Relaxed crystal structures

La3PbC (Pm-3m), relaxed in r2SCAN:
{"group": "Pm-3m", "cell": {"a": 5.239}, "sites": [["La", "3c", 0, 0.5, 0.5], ["Pb", "1a", 0, 0, 0], ["C", "1b", 0.5, 0.5, 0.5]]}

La3PbB (Pm-3m), relaxed in r2SCAN:
{"group": "Pm-3m", "cell": {"a": 5.348}, "sites": [["La", "3c", 0, 0.5, 0.5], ["Pb", "1a", 0, 0, 0], ["B", "1b", 0.5, 0.5, 0.5]]}

La3InC (Pm-3m), relaxed in r2SCAN:
{"group": "Pm-3m", "cell": {"a": 5.252}, "sites": [["La", "3c", 0, 0.5, 0.5], ["In", "1a", 0, 0, 0], ["C", "1b", 0.5, 0.5, 0.5]]}

La3MgC (Pm-3m), relaxed in r2SCAN:
{"group": "Pm-3m", "cell": {"a": 5.303}, "sites": [["La", "3c", 0, 0.5, 0.5], ["Mg", "1a", 0, 0, 0], ["C", "1b", 0.5, 0.5, 0.5]]}

La4C (Pm-3m), relaxed in r2SCAN:
{"group": "Pm-3m", "cell": {"a": 5.378}, "sites": [["La", "3c", 0, 0.5, 0.5], ["La", "1a", 0, 0, 0], ["C", "1b", 0.5, 0.5, 0.5]]}

CaLa3C (Pm-3m), relaxed in r2SCAN:
{"group": "Pm-3m", "cell": {"a": 5.439}, "sites": [["La", "3c", 0, 0.5, 0.5], ["Ca", "1a", 0, 0, 0], ["C", "1b", 0.5, 0.5, 0.5]]}

La3CBi (Pm-3m), relaxed in r2SCAN:
{"group": "Pm-3m", "cell": {"a": 5.224}, "sites": [["La", "3c", 0, 0.5, 0.5], ["Bi", "1a", 0, 0, 0], ["C", "1b", 0.5, 0.5, 0.5]]}

La3RuIn (Pm-3m), relaxed in r2SCAN:
{"group": "Pm-3m", "cell": {"a": 5.457}, "sites": [["La", "3c", 0, 0.5, 0.5], ["In", "1a", 0, 0, 0], ["Ru", "1b", 0.5, 0.5, 0.5]]}

La3OsIn (Pm-3m), relaxed in r2SCAN:
{"group": "Pm-3m", "cell": {"a": 5.54}, "sites": [["La", "3c", 0, 0.5, 0.5], ["In", "1a", 0, 0, 0], ["Os", "1b", 0.5, 0.5, 0.5]]}

La3RuTl (Pm-3m), relaxed in r2SCAN:
{"group": "Pm-3m", "cell": {"a": 5.457}, "sites": [["La", "3c", 0, 0.5, 0.5], ["Tl", "1a", 0, 0, 0], ["Ru", "1b", 0.5, 0.5, 0.5]]}
